Relaxed structures: P63/mcm Sc5Ge3(0001) on Im-3m W(110)

2 cells of Sc5Ge3(0001) on 15 of W(110), with [11-20] along [1-12]; the film is strained by −0.4% and −2.4% in the plane and +0.8% along its normal. The learned potential PET-MAD placed the film on the substrate, for up to three pairs of terminations. DFT then relaxed up to 6 Å on each side of the interface, with the rest of the substrate held and the rest of the film rigid, and the same atoms of each slab alone.

The interface (24 Ge, 40 Sc and 90 W atoms), relaxed in r2SCAN+rVV10:
154
Lattice="0 7.7376 0 -13.6782 0 0 0 0 38.4" pbc="T T F"
W -12.765 1.292 7.459
W -10.03 1.292 7.459
W -7.294 1.292 7.459
W -4.559 1.292 7.459
W -1.823 1.292 7.459
W -10.942 3.872 7.459
W -8.206 3.872 7.459
W -5.47 3.872 7.459
W -2.735 3.872 7.459
W 0.001 3.872 7.459
W -11.854 6.451 7.459
W -9.118 6.451 7.459
W -6.382 6.451 7.459
W -3.647 6.451 7.459
W -0.911 6.451 7.459
W -10.941 0.001 9.61
W -8.206 0.001 9.61
W -5.47 0.001 9.61
W -2.734 0.001 9.61
W 0.001 0.001 9.61
W -11.853 2.58 9.61
W -9.118 2.58 9.61
W -6.382 2.58 9.61
W -3.646 2.58 9.61
W -0.911 2.58 9.61
W -12.765 5.16 9.61
W -10.03 5.16 9.61
W -7.294 5.16 9.61
W -4.558 5.16 9.61
W -1.823 5.16 9.61
W -12.766 1.29 11.838
W -10.031 1.29 11.838
W -7.295 1.29 11.838
W -4.559 1.29 11.838
W -1.824 1.29 11.838
W -10.943 3.869 11.838
W -8.207 3.869 11.838
W -5.471 3.869 11.838
W -2.736 3.869 11.838
W 0 3.869 11.838
W -11.854 6.448 11.838
W -9.119 6.448 11.838
W -6.383 6.448 11.838
W -3.647 6.448 11.838
W -0.912 6.448 11.838
W -10.946 0.012 14.072
W -8.213 0.015 14.073
W -11.852 2.585 14.073
W -9.116 2.59 14.081
W -6.387 2.581 14.082
W -3.65 2.573 14.066
W -0.907 2.571 14.069
W -12.768 5.158 14.074
W -10.029 5.166 14.078
W -7.299 5.161 14.079
W -4.569 5.155 14.069
W -1.822 5.151 14.064
W -5.48 7.737 14.066
W -2.739 7.733 14.074
W 0 7.735 14.069
W -12.769 1.296 16.311
W -10.036 1.332 16.322
W -7.298 1.321 16.337
W -4.569 1.278 16.303
W -1.815 1.254 16.308
W -2.743 3.843 16.256
W -13.664 3.86 16.314
W -10.947 3.905 16.305
W -5.481 3.86 16.331
W -6.399 6.449 16.292
W -3.647 6.436 16.283
W -0.921 6.423 16.301
W -11.874 6.46 16.312
W -9.123 6.487 16.279
W -8.189 3.88 16.353
W -5.442 0.003 18.432
W -3.635 2.49 18.42
W -1.875 5.035 18.428
W -10.008 5.256 18.448
W -10.986 0.076 18.492
W -8.206 0.072 18.505
W -0.932 2.532 18.543
W -11.855 2.672 18.547
W -4.554 5.144 18.492
W -7.298 5.257 18.547
W -0.05 7.689 18.527
W -9.154 2.641 18.554
W -12.773 5.196 18.595
W -2.742 7.628 18.572
W -6.377 2.595 18.804
Ge -12.52 1.098 20.503
Ge -4.247 1.073 20.517
Ge -11.051 4.531 20.65
Ge -1.193 6.062 20.578
Ge -5.722 4.635 20.744
Ge -8.171 1.541 20.755
Sc -3.063 3.643 20.839
Sc -9.716 7.014 20.883
Sc -6.619 7.146 20.93
Sc -1.551 1.01 21.017
Sc -13.603 3.631 20.974
Sc -8.345 4.275 20.993
Sc -3.725 6.436 21.799
Sc -12.668 6.539 21.946
Sc -10.612 2.243 21.987
Sc -5.94 2.373 22.188
Ge -12.418 4.023 23.596
Ge -4.135 4.037 23.593
Sc -6.614 5.358 23.645
Ge -1.438 7.193 23.559
Ge -10.951 0.104 23.676
Ge -5.559 0.085 23.658
Sc -8.257 0.449 23.672
Ge -8.291 3.229 23.651
Sc -1.437 4.369 23.695
Sc -9.955 5.339 23.7
Sc -13.452 1.559 23.761
Sc -3.102 1.559 23.762
Sc -10.555 2.479 25.107
Sc -5.996 2.48 25.133
Sc -12.863 6.335 25.082
Sc -3.685 6.335 25.064
Sc -1.435 0.628 26.537
Sc -13.465 3.414 26.523
Sc -3.08 3.411 26.522
Sc -8.274 4.497 26.537
Sc -9.919 7.28 26.522
Sc -6.626 7.283 26.523
Ge -12.423 0.952 26.614
Ge -4.125 0.952 26.614
Ge -8.274 1.664 26.612
Ge -10.964 4.821 26.614
Ge -5.584 4.821 26.614
Ge -1.435 5.533 26.612
Sc -10.557 2.471 28.101
Sc -5.995 2.468 28.101
Sc -12.834 6.337 28.101
Sc -3.718 6.34 28.101
Sc -8.276 0.467 29.347
Sc -1.437 4.336 29.347
Sc -13.458 1.537 29.356
Sc -3.094 1.535 29.36
Sc -9.933 5.403 29.36
Sc -6.619 5.405 29.356
Ge -11.014 0.156 29.724
Ge -5.532 0.157 29.73
Ge -8.275 3.235 29.731
Ge -12.371 4.026 29.73
Ge -4.175 4.025 29.724
Ge -1.436 7.104 29.731
Sc -10.555 2.484 31.034
Sc -5.996 2.492 31.033
Sc -12.835 6.361 31.033
Sc -3.715 6.353 31.034

The strained slab of P63/mcm Sc5Ge3(0001) alone (24 Ge and 40 Sc atoms), relaxed in r2SCAN+rVV10:
64
Lattice="0 7.7376 0 -13.6782 0 0 0 0 24" pbc="T T F"
Ge -12.523 1.009 6.831
Ge -4.072 1.009 6.832
Ge -10.911 4.878 6.832
Ge -5.684 4.878 6.831
Sc -1.458 0.514 6.907
Ge -8.297 1.596 6.852
Sc -13.365 3.501 6.883
Sc -3.23 3.501 6.883
Sc -8.297 4.383 6.907
Ge -1.458 5.465 6.852
Sc -10.069 7.37 6.883
Sc -6.526 7.37 6.883
Sc -10.585 2.492 8.082
Sc -6.01 2.493 8.082
Sc -12.849 6.362 8.082
Sc -3.745 6.361 8.082
Ge -11 0.156 9.706
Ge -5.594 0.156 9.706
Sc -8.297 0.484 9.673
Sc -13.478 1.546 9.684
Sc -3.117 1.546 9.684
Ge -8.297 3.293 9.712
Ge -12.434 4.025 9.706
Ge -4.161 4.025 9.705
Sc -1.458 4.353 9.673
Sc -9.956 5.415 9.684
Sc -6.639 5.415 9.684
Ge -1.458 7.162 9.712
Sc -10.576 2.493 11.186
Sc -6.018 2.494 11.186
Sc -12.857 6.362 11.186
Sc -3.737 6.361 11.186
Sc -1.458 0.647 12.607
Sc -13.488 3.433 12.593
Sc -3.103 3.43 12.593
Sc -8.298 4.515 12.607
Sc -9.943 7.299 12.593
Sc -6.649 7.302 12.593
Ge -12.447 0.971 12.685
Ge -4.148 0.971 12.685
Ge -8.298 1.683 12.683
Ge -10.987 4.84 12.685
Ge -5.608 4.84 12.685
Ge -1.458 5.551 12.683
Sc -10.581 2.49 14.171
Sc -6.019 2.487 14.171
Sc -12.858 6.356 14.171
Sc -3.741 6.358 14.171
Sc -8.3 0.486 15.417
Sc -13.481 1.556 15.427
Sc -3.117 1.553 15.43
Sc -1.46 4.355 15.417
Sc -9.956 5.422 15.43
Sc -6.642 5.424 15.427
Ge -11.038 0.175 15.794
Ge -5.556 0.176 15.8
Ge -8.299 3.254 15.802
Ge -12.395 4.044 15.8
Ge -4.199 4.043 15.794
Ge -1.46 7.123 15.802
Sc -10.578 2.503 17.104
Sc -6.02 2.511 17.104
Sc -12.859 6.38 17.104
Sc -3.739 6.372 17.104

The interface (24 Ge, 40 Sc and 90 W atoms), relaxed in r2SCAN+rVV10:
154
Lattice="0 7.7376 0 -13.6782 0 0 0 0 38.4" pbc="T T F"
W -12.765 1.292 7.266
W -10.03 1.292 7.266
W -7.294 1.292 7.266
W -4.559 1.292 7.266
W -1.823 1.292 7.266
W -10.942 3.872 7.266
W -8.206 3.872 7.266
W -5.47 3.872 7.266
W -2.735 3.872 7.266
W 0.001 3.872 7.266
W -11.854 6.451 7.266
W -9.118 6.451 7.266
W -6.382 6.451 7.266
W -3.647 6.451 7.266
W -0.911 6.451 7.266
W -10.941 0.001 9.417
W -8.206 0.001 9.417
W -5.47 0.001 9.417
W -2.734 0.001 9.417
W 0.001 0.001 9.417
W -11.853 2.58 9.417
W -9.118 2.58 9.417
W -6.382 2.58 9.417
W -3.646 2.58 9.417
W -0.911 2.58 9.417
W -12.765 5.16 9.417
W -10.03 5.16 9.417
W -7.294 5.16 9.417
W -4.558 5.16 9.417
W -1.823 5.16 9.417
W -12.766 1.29 11.645
W -10.031 1.29 11.645
W -7.295 1.29 11.645
W -4.559 1.29 11.645
W -1.824 1.29 11.645
W -10.943 3.869 11.645
W -8.207 3.869 11.645
W -5.471 3.869 11.645
W -2.736 3.869 11.645
W 0 3.869 11.645
W -11.854 6.448 11.645
W -9.119 6.448 11.645
W -6.383 6.448 11.645
W -3.647 6.448 11.645
W -0.912 6.448 11.645
W -5.463 0.008 13.888
W -2.734 0.004 13.887
W -11.858 2.576 13.883
W -9.122 2.567 13.87
W -6.383 2.582 13.878
W -3.65 2.582 13.883
W -0.918 2.579 13.879
W -12.766 5.153 13.877
W -10.028 5.153 13.869
W -7.293 5.161 13.869
W -4.552 5.166 13.883
W -1.827 5.157 13.885
W -10.944 7.73 13.871
W -8.2 7.735 13.88
W -0.007 7.733 13.879
W -12.762 1.276 16.086
W -10.022 1.264 16.109
W -7.301 1.282 16.139
W -4.564 1.307 16.138
W -1.845 1.296 16.123
W -10.934 3.849 16.117
W -8.227 3.854 16.079
W -5.473 3.87 16.1
W -2.726 3.88 16.141
W -0.011 3.873 16.12
W -11.846 6.423 16.083
W -9.12 6.449 16.107
W -0.912 6.432 16.137
W -6.366 6.48 16.1
W -3.615 6.478 16.131
W -7.399 5.134 18.151
W -4.459 5.238 18.223
W -9.127 2.548 18.321
W -11.83 2.569 18.29
W -6.418 2.622 18.318
W -0.876 2.595 18.259
W -12.735 5.105 18.292
W -10.955 7.639 18.28
W -0.016 7.67 18.261
W -8.177 0.012 18.424
W -5.461 0.042 18.398
W -2.729 0.092 18.399
W -3.645 2.628 18.407
W -10.06 5.117 18.409
W -1.762 5.174 18.584
Sc -5.996 5.404 20.227
Sc -12.703 1.184 20.333
Ge -10.04 0.991 20.366
Ge -8.019 3.769 20.415
Ge -13.485 3.759 20.452
Ge -3.548 4.347 20.634
Ge -1.185 7.302 20.689
Sc -2.097 2.134 20.914
Sc -12.287 6.232 20.938
Ge -6.602 0.028 20.99
Sc -5.283 2.292 20.993
Sc -10.747 3.621 21.012
Sc -9.004 6.293 20.978
Sc -3.831 7.106 21.062
Sc -8.347 1.685 22.282
Sc -1.49 5.158 22.346
Sc -13.081 1.663 22.589
Sc -6.28 5.198 22.57
Ge -13.408 6.854 23.843
Sc -5.53 0.469 23.862
Sc -2.223 0.473 23.919
Ge -10.692 2.308 23.878
Ge -3.845 6.08 23.852
Ge -8.056 6.905 23.867
Sc -10.732 7.231 23.886
Ge -6.559 2.943 23.998
Ge -1.21 2.983 24.008
Sc -3.878 3.292 23.955
Sc -12.359 4.42 24.061
Sc -9.086 4.431 24.059
Sc -12.992 1.457 25.416
Sc -8.436 1.452 25.416
Sc -6.153 5.326 25.416
Sc -1.597 5.321 25.416
Sc -5.534 2.396 26.832
Sc -2.225 2.401 26.828
Sc -10.711 3.47 26.839
Sc -12.373 6.264 26.832
Sc -9.064 6.27 26.828
Sc -3.872 7.339 26.839
Ge -10.739 0.636 26.877
Ge -13.384 3.784 26.881
Ge -8.02 3.826 26.875
Ge -3.9 4.505 26.877
Ge -6.545 7.653 26.881
Ge -1.181 7.695 26.875
Sc -8.429 1.457 28.286
Sc -1.59 5.325 28.286
Sc -12.998 1.45 28.504
Sc -6.159 5.319 28.504
Sc -5.556 0.452 29.625
Sc -2.161 0.534 29.614
Sc -3.92 3.365 29.614
Sc -12.395 4.321 29.625
Sc -9 4.403 29.614
Sc -10.76 7.234 29.614
Ge -10.624 2.285 29.85
Ge -6.602 2.901 29.868
Ge -1.245 3.046 29.857
Ge -3.785 6.154 29.85
Ge -13.442 6.769 29.868
Ge -8.084 6.915 29.857
Sc -8.439 1.465 31.198
Sc -1.6 5.334 31.198

The strained slab of P63/mcm Sc5Ge3(0001) alone (24 Ge and 40 Sc atoms), relaxed in r2SCAN+rVV10:
64
Lattice="0 7.7376 0 -13.6782 0 0 0 0 25.6" pbc="T T F"
Sc -12.899 1.357 6.988
Sc -6.06 5.226 6.988
Ge -10.689 0.531 8.293
Ge -13.273 3.674 8.279
Ge -7.925 3.76 8.264
Ge -3.85 4.4 8.293
Ge -6.434 7.543 8.28
Ge -1.086 7.629 8.264
Sc -5.529 2.317 8.589
Sc -2.081 2.368 8.574
Sc -10.598 3.309 8.584
Sc -12.368 6.186 8.588
Sc -8.92 6.237 8.574
Sc -3.759 7.177 8.584
Sc -8.35 1.37 9.715
Sc -1.511 5.239 9.715
Sc -12.916 1.367 9.898
Sc -6.076 5.235 9.898
Ge -10.614 2.174 11.309
Ge -6.489 2.868 11.316
Ge -1.118 2.903 11.308
Sc -3.8 3.229 11.344
Ge -3.775 6.043 11.309
Ge -13.329 6.737 11.316
Ge -7.957 6.772 11.308
Sc -10.639 7.098 11.344
Sc -5.459 0.406 11.36
Sc -2.121 0.415 11.355
Sc -12.298 4.274 11.36
Sc -8.96 4.283 11.355
Sc -12.911 1.366 12.809
Sc -8.355 1.361 12.809
Sc -6.072 5.234 12.809
Sc -1.516 5.23 12.809
Sc -5.453 2.304 14.225
Sc -2.144 2.31 14.221
Sc -10.63 3.379 14.232
Sc -12.292 6.173 14.225
Sc -8.983 6.179 14.221
Sc -3.791 7.247 14.232
Ge -10.658 0.545 14.27
Ge -13.304 3.693 14.275
Ge -7.94 3.735 14.268
Ge -3.819 4.414 14.27
Ge -6.465 7.561 14.275
Ge -1.101 7.604 14.268
Sc -8.349 1.365 15.679
Sc -1.51 5.234 15.679
Sc -12.917 1.358 15.898
Sc -6.078 5.227 15.898
Sc -5.475 0.361 17.018
Sc -2.081 0.443 17.007
Sc -3.84 3.274 17.008
Sc -12.314 4.229 17.018
Sc -8.92 4.311 17.007
Sc -10.679 7.143 17.008
Ge -10.544 2.194 17.244
Ge -3.705 6.063 17.244
Ge -6.522 2.809 17.262
Ge -1.165 2.955 17.25
Ge -13.361 6.678 17.262
Ge -8.004 6.824 17.25
Sc -8.358 1.374 18.591
Sc -1.519 5.243 18.591

The interface (24 Ge, 40 Sc and 90 W atoms), relaxed in r2SCAN+rVV10:
154
Lattice="0 7.7376 0 -13.6782 0 0 0 0 38.4" pbc="T T F"
W -12.765 1.292 7.641
W -10.03 1.292 7.641
W -7.294 1.292 7.641
W -4.559 1.292 7.641
W -1.823 1.292 7.641
W -10.942 3.872 7.641
W -8.206 3.872 7.641
W -5.47 3.872 7.641
W -2.735 3.872 7.641
W 0.001 3.872 7.641
W -11.854 6.451 7.641
W -9.118 6.451 7.641
W -6.382 6.451 7.641
W -3.647 6.451 7.641
W -0.911 6.451 7.641
W -10.941 0.001 9.792
W -8.206 0.001 9.792
W -5.47 0.001 9.792
W -2.734 0.001 9.792
W 0.001 0.001 9.792
W -11.853 2.58 9.792
W -9.118 2.58 9.792
W -6.382 2.58 9.792
W -3.646 2.58 9.792
W -0.911 2.58 9.792
W -12.765 5.16 9.792
W -10.03 5.16 9.792
W -7.294 5.16 9.792
W -4.558 5.16 9.792
W -1.823 5.16 9.792
W -12.766 1.29 12.02
W -10.031 1.29 12.02
W -7.295 1.29 12.02
W -4.559 1.29 12.02
W -1.824 1.29 12.02
W -10.943 3.869 12.02
W -8.207 3.869 12.02
W -5.471 3.869 12.02
W -2.736 3.869 12.02
W 0 3.869 12.02
W -11.854 6.448 12.02
W -9.119 6.448 12.02
W -6.383 6.448 12.02
W -3.647 6.448 12.02
W -0.912 6.448 12.02
W -0.002 0 14.248
W -9.128 2.575 14.24
W -7.297 5.158 14.235
W -10.942 0.008 14.252
W -8.21 0.004 14.263
W -5.467 0.005 14.254
W -11.857 2.586 14.257
W -6.384 2.578 14.26
W -3.648 2.58 14.253
W -0.927 2.581 14.253
W -12.769 5.166 14.255
W -10.03 5.157 14.253
W -4.555 5.165 14.266
W -1.83 5.157 14.255
W -2.739 7.736 14.268
W -12.768 1.311 16.462
W -10.04 1.305 16.543
W -7.323 1.299 16.5
W -4.553 1.287 16.507
W -1.845 1.276 16.486
W -10.935 3.873 16.495
W -8.219 3.857 16.465
W -5.457 3.861 16.465
W -2.745 3.883 16.526
W -0.012 3.882 16.471
W -3.624 6.441 16.54
W -0.941 6.445 16.499
W -11.829 6.461 16.461
W -9.127 6.465 16.485
W -6.369 6.464 16.459
W -7.314 5.083 18.48
W -0.938 2.634 18.629
W -12.787 5.131 18.596
W -5.524 7.641 18.617
W -0.003 7.65 18.564
W -10.947 0.075 18.724
W -11.892 2.594 18.733
W -6.385 2.586 18.714
W -3.655 2.571 18.679
W -9.972 5.186 18.701
W -8.223 0.068 18.778
W -9.118 2.604 18.831
W -4.557 5.139 18.803
W -2.689 0.02 18.921
W -1.838 5.17 18.86
Sc -13.609 1.14 20.781
Sc -4.869 1.138 20.798
Sc -11.583 5.975 20.819
Sc -7.031 5.994 20.759
Ge -13.424 3.82 20.892
Ge -5.293 3.794 21.101
Sc -2.513 3.38 21.247
Sc -10.867 2.417 21.529
Sc -7.68 2.424 21.588
Ge -9.327 4.667 21.892
Sc -4.087 6.208 21.898
Sc -0.832 6.213 21.971
Ge -2.449 0.674 22.06
Sc -9.316 7.44 22.31
Ge -12.053 0.069 22.648
Ge -6.564 0.056 22.622
Sc -4.635 1.883 23.518
Sc -0.318 1.894 23.508
Sc -11.608 5.254 23.573
Sc -7.038 5.254 23.552
Ge -5.199 7.012 24.942
Sc -9.33 3.398 24.995
Ge -9.321 6.222 25.039
Ge -13.455 7.016 24.952
Sc -2.48 7.348 24.978
Sc -10.98 0.641 25.143
Sc -7.664 0.639 25.133
Ge -12.071 3.114 25.11
Ge -6.586 3.117 25.099
Ge -2.481 2.417 25.192
Sc -4.109 4.556 25.202
Sc -0.852 4.558 25.216
Sc -4.762 1.579 26.576
Sc -0.207 1.583 26.576
Sc -11.601 5.448 26.576
Sc -7.046 5.452 26.576
Ge -12.004 0.063 28.025
Ge -6.643 0.064 28.027
Ge -2.485 0.76 28.029
Sc -10.987 2.529 28.005
Sc -7.657 2.532 28.007
Sc -2.484 3.586 28.01
Ge -13.482 3.933 28.027
Ge -5.165 3.932 28.025
Ge -9.324 4.628 28.029
Sc -4.148 6.398 28.005
Sc -0.818 6.401 28.007
Sc -9.323 7.455 28.01
Sc -4.775 1.585 29.62
Sc -0.199 1.582 29.619
Sc -11.615 5.454 29.62
Sc -7.038 5.451 29.619
Sc -11.115 0.566 30.84
Sc -7.533 0.565 30.842
Ge -2.486 2.502 30.814
Ge -11.92 3.057 30.841
Ge -6.73 3.056 30.848
Sc -9.326 3.588 30.823
Sc -4.275 4.435 30.84
Sc -0.694 4.434 30.842
Ge -9.325 6.371 30.814
Ge -13.569 6.925 30.848
Ge -5.081 6.926 30.841
Sc -2.487 7.457 30.823

The strained slab of P63/mcm Sc5Ge3(0001) alone (24 Ge and 40 Sc atoms), relaxed in r2SCAN+rVV10:
64
Lattice="0 7.7376 0 -13.6782 0 0 0 0 24" pbc="T T F"
Sc -4.988 2.315 6.878
Sc -0.417 2.315 6.878
Sc -11.827 6.182 6.879
Sc -7.257 6.182 6.879
Ge -12.232 0.799 8.185
Ge -6.851 0.799 8.185
Ge -2.703 1.52 8.159
Ge -5.393 4.668 8.187
Ge -0.013 4.668 8.187
Ge -9.542 5.388 8.16
Sc -9.542 0.408 8.586
Sc -11.266 3.306 8.582
Sc -7.817 3.306 8.582
Sc -2.703 4.277 8.586
Sc -4.427 7.175 8.582
Sc -0.979 7.175 8.582
Sc -4.974 2.328 9.815
Sc -0.431 2.327 9.815
Sc -11.813 6.197 9.815
Sc -7.27 6.197 9.815
Ge -2.703 3.134 11.314
Ge -12.232 3.848 11.311
Ge -6.852 3.848 11.313
Ge -9.542 7.002 11.313
Ge -5.393 7.717 11.312
Ge -0.013 7.717 11.313
Sc -2.703 0.311 11.376
Sc -11.205 1.375 11.375
Sc -7.88 1.376 11.375
Sc -9.542 4.179 11.376
Sc -4.366 5.244 11.374
Sc -1.04 5.245 11.374
Sc -4.981 2.322 12.825
Sc -0.425 2.327 12.826
Sc -11.82 6.191 12.825
Sc -7.264 6.196 12.826
Sc -9.542 0.461 14.259
Ge -12.222 0.807 14.274
Ge -6.861 0.808 14.277
Ge -2.703 1.503 14.278
Sc -11.206 3.273 14.254
Sc -7.875 3.276 14.256
Sc -2.703 4.329 14.259
Ge -5.383 4.676 14.274
Ge -0.022 4.677 14.277
Ge -9.542 5.372 14.278
Sc -4.367 7.142 14.254
Sc -1.036 7.144 14.256
Sc -4.994 2.329 15.869
Sc -0.418 2.326 15.869
Sc -11.833 6.198 15.869
Sc -7.257 6.195 15.869
Sc -2.705 0.463 17.073
Sc -11.333 1.31 17.09
Sc -7.752 1.309 17.092
Ge -2.704 3.246 17.064
Ge -12.138 3.801 17.091
Ge -6.949 3.8 17.097
Sc -9.544 4.332 17.073
Sc -4.494 5.179 17.09
Sc -0.912 5.178 17.092
Ge -9.543 7.115 17.064
Ge -5.299 7.669 17.091
Ge -0.11 7.669 17.097
